Relaxed structures from a DFT study of these cases:
- the reaction Hf* + F* + HNMe2(g) → Hf(NMe2)* + HF(g) at a top Hf atom (originally bonded to already come out onto the surface, 6.3 Å from its site, and has 6 F) on fluorinated monoclinic HfO2(-111), with 18.3 F per nm²
- the reaction Hf(NMe2)* + 3 F* → Hf vacancy + HfF3(NMe2)(g) at a top Hf atom (originally bonded to already come out onto the surface, 6.3 Å from its site, and has 6 F) on fluorinated monoclinic HfO2(-111), with 18.3 F per nm²
- the reaction Hf* + 4 F* → Hf vacancy + HfF4(g) at a top Hf atom (originally bonded to already come out onto the surface, 6.3 Å from its site, and has 6 F) on fluorinated monoclinic HfO2(-111), with 18.3 F per nm²
- the reaction Hf* + 4 F* + HNMe2(g) → Hf vacancy + HfF3(NMe2)(g) + HF(g) at a top Hf atom (originally bonded to already come out onto the surface, 6.3 Å from its site, and has 6 F) on fluorinated monoclinic HfO2(-111), with 18.3 F per nm²
- the reaction Hf* + F* + Ga(NMe2)3(g) → Hf(NMe2)* + GaF(NMe2)2(g) at a top Hf atom (originally bonded to already come out onto the surface, 6.3 Å from its site, and has 6 F) on fluorinated monoclinic HfO2(-111), with 18.3 F per nm²
- the reaction Hf* + 4 F* + Ga(NMe2)3(g) → Hf vacancy + HfF3(NMe2)(g) + GaF(NMe2)2(g) at a top Hf atom (originally bonded to already come out onto the surface, 6.3 Å from its site, and has 6 F) on fluorinated monoclinic HfO2(-111), with 18.3 F per nm²
- a top Hf atom (originally bonded to already come out onto the surface, 6.3 Å from its site, and has 6 F) carrying 1 NMe2 (the surface has 1 F fewer) on fluorinated monoclinic HfO2(-111), with 18.3 F per nm²

They can include metastable forms and reference structures, such as a clean host or a free molecule. Learned potentials proposed many of the starting structures, and made any amorphous part.

A slab (C2F47H6Hf36NO48), relaxed in r2SCAN+rVV10 with the first 48 atoms held:
140
Lattice="11.8704 0 0 -4.9449 11.0328 0 0 0 30" pbc="T T F"
F 9.338 1.95 6.002
F 3.736 5.632 6
F -1.868 9.308 6
F 6.496 1.331 6.55
F 0.893 5.012 6.549
F 7.156 8.689 6.55
F 2.478 2.904 6.79
F 8.741 6.584 6.793
F 3.136 10.257 6.793
F -0.059 2.375 6.91
F 6.208 6.051 6.912
F 0.603 9.726 6.913
F 7.902 3.656 7.112
F 2.297 7.333 7.113
F -3.308 11.009 7.113
F 10.588 0.273 7.436
F 4.982 3.952 7.436
F -0.624 7.63 7.437
O 4.238 0.622 7.831
Hf 9.644 2.478 7.787
O -1.368 4.301 7.831
Hf 4.039 6.155 7.787
O 4.898 7.978 7.832
Hf -1.566 9.832 7.787
Hf 6.326 0.195 8.047
Hf 0.721 3.875 8.045
Hf 6.986 7.552 8.046
Hf 3.796 2.488 8.232
Hf -1.809 6.166 8.234
Hf 4.457 9.844 8.233
F 8.348 0.873 8.5
F 2.743 4.551 8.499
F -2.862 8.229 8.502
Hf 0.484 0.349 8.714
Hf 6.749 4.027 8.713
Hf 1.143 7.705 8.713
F 1.806 2.053 8.871
O 5.873 2.157 8.941
F 8.072 5.729 8.873
O 0.267 5.835 8.941
F 2.467 9.407 8.875
O 6.533 9.512 8.942
O -0.677 2.062 9.205
O 5.588 5.74 9.205
O -0.017 9.419 9.206
O 8.494 3.226 9.455
O 2.889 6.904 9.455
O -2.716 10.583 9.456
O 3.787 2.907 10.192
O -1.782 6.585 10.166
O 4.485 10.313 10.162
O 6.588 0.203 10.483
O 1.011 3.857 10.523
O 7.274 7.562 10.469
O 0.216 0.265 10.795
O 6.48 3.943 10.818
O 0.874 7.614 10.82
Hf 5.466 2.005 11.121
Hf -0.071 5.647 11.115
Hf 6.135 9.319 11.075
O 4.864 7.767 11.157
O 4.2 0.418 11.295
Hf -0.276 2.303 11.252
O -1.377 4.085 11.29
Hf 5.971 5.996 11.293
Hf 0.387 9.67 11.302
Hf 8.543 3.505 11.523
Hf 2.931 7.144 11.517
Hf -2.669 10.85 11.47
O 9.667 1.688 11.627
O 4.04 5.355 11.552
O -1.575 9.055 11.578
Hf 8.352 0.112 11.714
Hf -2.853 7.457 11.69
Hf 2.78 3.795 11.829
O 8.025 5.55 11.992
O 2.433 9.233 11.98
O 1.759 1.815 12.057
O 7.23 1.907 12.279
O 1.664 5.591 12.33
O -3.964 9.282 12.282
O -1.192 6.535 12.616
O 5.083 10.112 12.64
O 4.454 2.84 12.718
F -0.194 2.624 13.343
O 5.99 6.35 13.334
O 0.496 9.996 13.354
O 3.417 7.507 13.517
O 8.691 3.687 13.607
O -2.309 10.95 13.712
O -3.249 7.36 13.85
O 8.06 0.036 13.898
F 0.805 7.494 13.932
O 2.325 3.622 13.965
O 0.186 0.101 14.078
Hf 7.648 5.404 14.108
Hf 2.234 9.102 14.102
Hf 1.463 1.693 14.179
F -0.08 5.025 14.291
Hf 7.674 2.128 14.443
Hf -3.523 9.367 14.374
O 6.405 3.798 14.527
Hf -1.216 6.859 14.583
Hf 5.207 10.775 14.567
F 5.653 1.321 14.653
F 6.342 8.759 14.735
F 9.757 1.682 14.767
Hf 4.454 3.391 14.801
Hf 1.81 5.582 14.859
O 3.923 5.305 14.975
Hf 4.841 7.08 15.04
O -1.548 8.838 14.957
Hf -0.591 10.662 15.004
F 3.297 1.61 15.25
F 4.019 9.208 15.303
F 9.334 5.568 15.431
F 6.711 6.254 15.715
F 2.517 7.337 15.723
F 1.198 9.764 15.73
F 0.787 1.788 16.067
F 0.108 6.606 16.069
F -3.54 10.166 16.233
F 7.682 1.915 16.323
F 1.728 4.528 16.412
F 5.748 10.784 16.475
F 4.754 3.114 16.654
F 4.852 7.374 16.909
F -0.843 10.774 16.873
Hf 0.493 0.46 17.86
F 11.032 1.676 18.441
H 1.491 3.163 18.484
H 3.238 2.912 18.612
N 2.071 1.162 18.83
F 7.201 9.844 18.759
C 2.265 2.597 19.005
H 4.071 0.632 19.237
H -2.046 10.35 19.412
C 3.057 0.386 19.566
H 2.22 2.861 20.068
H 2.981 0.596 20.639

A slab (C2F47H6Hf36NO48), relaxed in r2SCAN+rVV10 with the first 48 atoms held:
140
Lattice="11.8704 0 0 -4.9449 11.0328 0 0 0 30" pbc="T T F"
F 9.338 1.95 6.002
F 3.736 5.632 6
F -1.868 9.308 6
F 6.496 1.331 6.55
F 0.893 5.012 6.549
F 7.156 8.689 6.55
F 2.478 2.904 6.79
F 8.741 6.584 6.793
F 3.136 10.257 6.793
F -0.059 2.375 6.91
F 6.208 6.051 6.912
F 0.603 9.726 6.913
F 7.902 3.656 7.112
F 2.297 7.333 7.113
F -3.308 11.009 7.113
F 10.588 0.273 7.436
F 4.982 3.952 7.436
F -0.624 7.63 7.437
O 4.238 0.622 7.831
Hf 9.644 2.478 7.787
O -1.368 4.301 7.831
Hf 4.039 6.155 7.787
O 4.898 7.978 7.832
Hf -1.566 9.832 7.787
Hf 6.326 0.195 8.047
Hf 0.721 3.875 8.045
Hf 6.986 7.552 8.046
Hf 3.796 2.488 8.232
Hf -1.809 6.166 8.234
Hf 4.457 9.844 8.233
F 8.348 0.873 8.5
F 2.743 4.551 8.499
F -2.862 8.229 8.502
Hf 0.484 0.349 8.714
Hf 6.749 4.027 8.713
Hf 1.143 7.705 8.713
F 1.806 2.053 8.871
O 5.873 2.157 8.941
F 8.072 5.729 8.873
O 0.267 5.835 8.941
F 2.467 9.407 8.875
O 6.533 9.512 8.942
O -0.677 2.062 9.205
O 5.588 5.74 9.205
O -0.017 9.419 9.206
O 8.494 3.226 9.455
O 2.889 6.904 9.455
O -2.716 10.583 9.456
O 3.787 2.896 10.178
O -1.812 6.576 10.174
O 4.481 10.278 10.175
O 6.598 0.196 10.465
O 0.967 3.81 10.467
O 7.285 7.561 10.507
O 0.226 0.261 10.81
O 6.486 3.932 10.807
O 0.854 7.637 10.807
Hf 5.499 1.967 11.048
Hf -0.098 5.641 11.083
Hf 6.159 9.317 11.098
Hf -0.297 2.291 11.248
O 4.889 7.765 11.235
O 4.2 0.432 11.277
O -1.388 4.07 11.334
Hf 5.965 5.983 11.3
Hf 0.367 9.669 11.316
Hf 8.53 3.493 11.529
O 4.038 5.349 11.516
Hf 2.913 7.132 11.511
Hf -2.668 10.837 11.512
O 9.629 1.687 11.577
O -1.583 9.043 11.569
Hf 8.356 0.101 11.723
Hf -2.857 7.459 11.749
Hf 2.722 3.832 11.759
O 7.998 5.536 12.041
O 2.414 9.223 11.986
O 1.742 1.835 12.104
O 1.656 5.589 12.118
O 7.208 1.888 12.299
O -3.969 9.285 12.364
O 4.517 2.917 12.62
O -1.182 6.499 12.631
O 5.133 10.215 12.645
F -0.27 2.451 13.352
O 5.881 6.116 13.393
O 0.449 10.03 13.372
O 3.429 7.486 13.533
O 8.681 3.63 13.633
O -2.274 10.974 13.648
O 2.424 3.651 13.888
O -3.235 7.303 13.882
O 3.105 11.022 13.901
F 0.792 7.498 13.998
Hf 2.16 9.062 14.077
Hf 1.456 1.657 14.196
Hf 7.667 5.366 14.153
F 0.094 4.979 14.272
O 0.208 0.054 14.429
Hf 7.708 2.044 14.47
Hf 4.524 3.255 14.522
F 6.138 8.639 14.467
F 5.601 1.32 14.583
Hf -1.116 6.77 14.592
Hf -3.513 9.316 14.557
Hf 5.17 10.611 14.624
O 6.448 3.705 14.697
F 9.748 1.54 14.925
Hf 4.725 6.886 15.006
O -1.486 8.716 15.005
Hf -0.667 10.589 15.122
F 3.33 1.779 15.335
O 3.972 5.027 15.284
F 9.395 5.487 15.432
F 3.831 9.145 15.361
Hf 1.78 5.029 15.496
F 0.924 2.883 15.712
F 6.65 6.148 15.735
F 1.105 9.543 15.741
F 2.581 6.926 15.796
F -2.668 10.661 15.98
F 0.144 6.294 16.194
F 7.594 1.765 16.347
F 7.758 8.599 16.33
F 5.7 10.32 16.566
F 5.062 7.623 16.837
F 4.665 0.223 16.863
F 2.052 4.509 17.269
Hf 6.434 8.932 18.107
H 0.956 1.325 18.421
H -2.124 10.685 18.55
F 7.191 7.331 18.789
N -4.182 10.294 18.839
H 11.188 0.792 18.853
H -2.525 9.006 18.964
C 0.379 0.644 19.063
F 4.859 9.336 19.086
C -2.784 10.05 19.152
H 0.557 0.939 20.105
H -2.58 10.258 20.21

A slab (C2F47H6Hf36NO48), relaxed in r2SCAN+rVV10 with the first 48 atoms held:
140
Lattice="11.8704 0 0 -4.9449 11.0328 0 0 0 30" pbc="T T F"
F 9.338 1.95 6.002
F 3.736 5.632 6
F -1.868 9.308 6
F 6.496 1.331 6.55
F 0.893 5.012 6.549
F 7.156 8.689 6.55
F 2.478 2.904 6.79
F 8.741 6.584 6.793
F 3.136 10.257 6.793
F -0.059 2.375 6.91
F 6.208 6.051 6.912
F 0.603 9.726 6.913
F 7.902 3.656 7.112
F 2.297 7.333 7.113
F -3.308 11.009 7.113
F 10.588 0.273 7.436
F 4.982 3.952 7.436
F -0.624 7.63 7.437
O 4.238 0.622 7.831
Hf 9.644 2.478 7.787
O -1.368 4.301 7.831
Hf 4.039 6.155 7.787
O 4.898 7.978 7.832
Hf -1.566 9.832 7.787
Hf 6.326 0.195 8.047
Hf 0.721 3.875 8.045
Hf 6.986 7.552 8.046
Hf 3.796 2.488 8.232
Hf -1.809 6.166 8.234
Hf 4.457 9.844 8.233
F 8.348 0.873 8.5
F 2.743 4.551 8.499
F -2.862 8.229 8.502
Hf 0.484 0.349 8.714
Hf 6.749 4.027 8.713
Hf 1.143 7.705 8.713
F 1.806 2.053 8.871
O 5.873 2.157 8.941
F 8.072 5.729 8.873
O 0.267 5.835 8.941
F 2.467 9.407 8.875
O 6.533 9.512 8.942
O -0.677 2.062 9.205
O 5.588 5.74 9.205
O -0.017 9.419 9.206
O 8.494 3.226 9.455
O 2.889 6.904 9.455
O -2.716 10.583 9.456
O 3.787 2.895 10.177
O -1.813 6.576 10.174
O 4.48 10.278 10.176
O 6.599 0.195 10.468
O 0.966 3.81 10.466
O 7.285 7.562 10.508
O 0.226 0.261 10.81
O 6.486 3.932 10.807
O 0.854 7.637 10.807
Hf 5.501 1.966 11.048
Hf -0.098 5.641 11.083
Hf 6.157 9.32 11.103
Hf -0.297 2.291 11.249
O 4.889 7.765 11.236
O 4.2 0.432 11.277
O -1.388 4.07 11.335
Hf 5.965 5.984 11.297
Hf 0.368 9.67 11.317
Hf 8.53 3.492 11.529
O 4.039 5.348 11.514
Hf 2.912 7.131 11.508
Hf -2.668 10.839 11.512
O 9.629 1.687 11.577
O -1.583 9.043 11.57
Hf 8.359 0.099 11.729
Hf -2.857 7.46 11.748
Hf 2.723 3.831 11.758
O 7.996 5.536 12.04
O 2.415 9.222 11.987
O 1.74 1.836 12.105
O 1.656 5.588 12.116
O 7.21 1.887 12.299
O -3.968 9.287 12.366
O 4.518 2.916 12.618
O -1.181 6.499 12.63
O 5.133 10.215 12.652
F -0.271 2.449 13.354
O 5.879 6.119 13.393
O 0.449 10.029 13.373
O 3.425 7.478 13.529
O 8.682 3.631 13.634
O -2.275 10.977 13.648
O 2.428 3.653 13.886
O -3.235 7.301 13.881
O 3.104 11.021 13.912
F 0.793 7.494 14
Hf 2.158 9.061 14.077
Hf 1.455 1.659 14.2
Hf 7.668 5.367 14.151
F 0.094 4.98 14.27
O 0.209 0.055 14.442
Hf 7.709 2.046 14.474
Hf 4.523 3.254 14.52
F 6.136 8.636 14.465
F 5.603 1.323 14.582
Hf -1.116 6.768 14.591
Hf -3.507 9.319 14.555
Hf 5.173 10.612 14.643
O 6.447 3.709 14.693
F 9.745 1.542 14.931
Hf 4.724 6.887 14.991
O -1.482 8.712 15
Hf -0.665 10.59 15.132
F 3.329 1.779 15.335
O 3.976 5.029 15.283
F 9.391 5.487 15.436
F 3.831 9.128 15.355
Hf 1.781 5.028 15.496
F 0.931 2.899 15.71
F 6.649 6.144 15.738
F 1.106 9.536 15.742
F 2.586 6.926 15.8
F -2.653 10.648 15.983
F 0.142 6.291 16.196
F 7.753 8.6 16.319
F 7.589 1.801 16.355
F 5.668 10.31 16.577
F 5.074 7.632 16.84
F 4.685 0.235 16.858
F 2.064 4.525 17.272
Hf 6.428 8.817 18.11
H 8.962 6.103 18.159
H 6.671 5.153 18.583
H -2.623 7.813 18.565
F -4.201 10.154 18.633
N 7.268 7.165 18.847
C 8.697 6.915 18.854
F 4.913 9.073 19.219
C 6.498 6.005 19.257
H 5.429 6.229 19.256
H -2.827 6.62 19.852
H 6.769 5.688 20.271
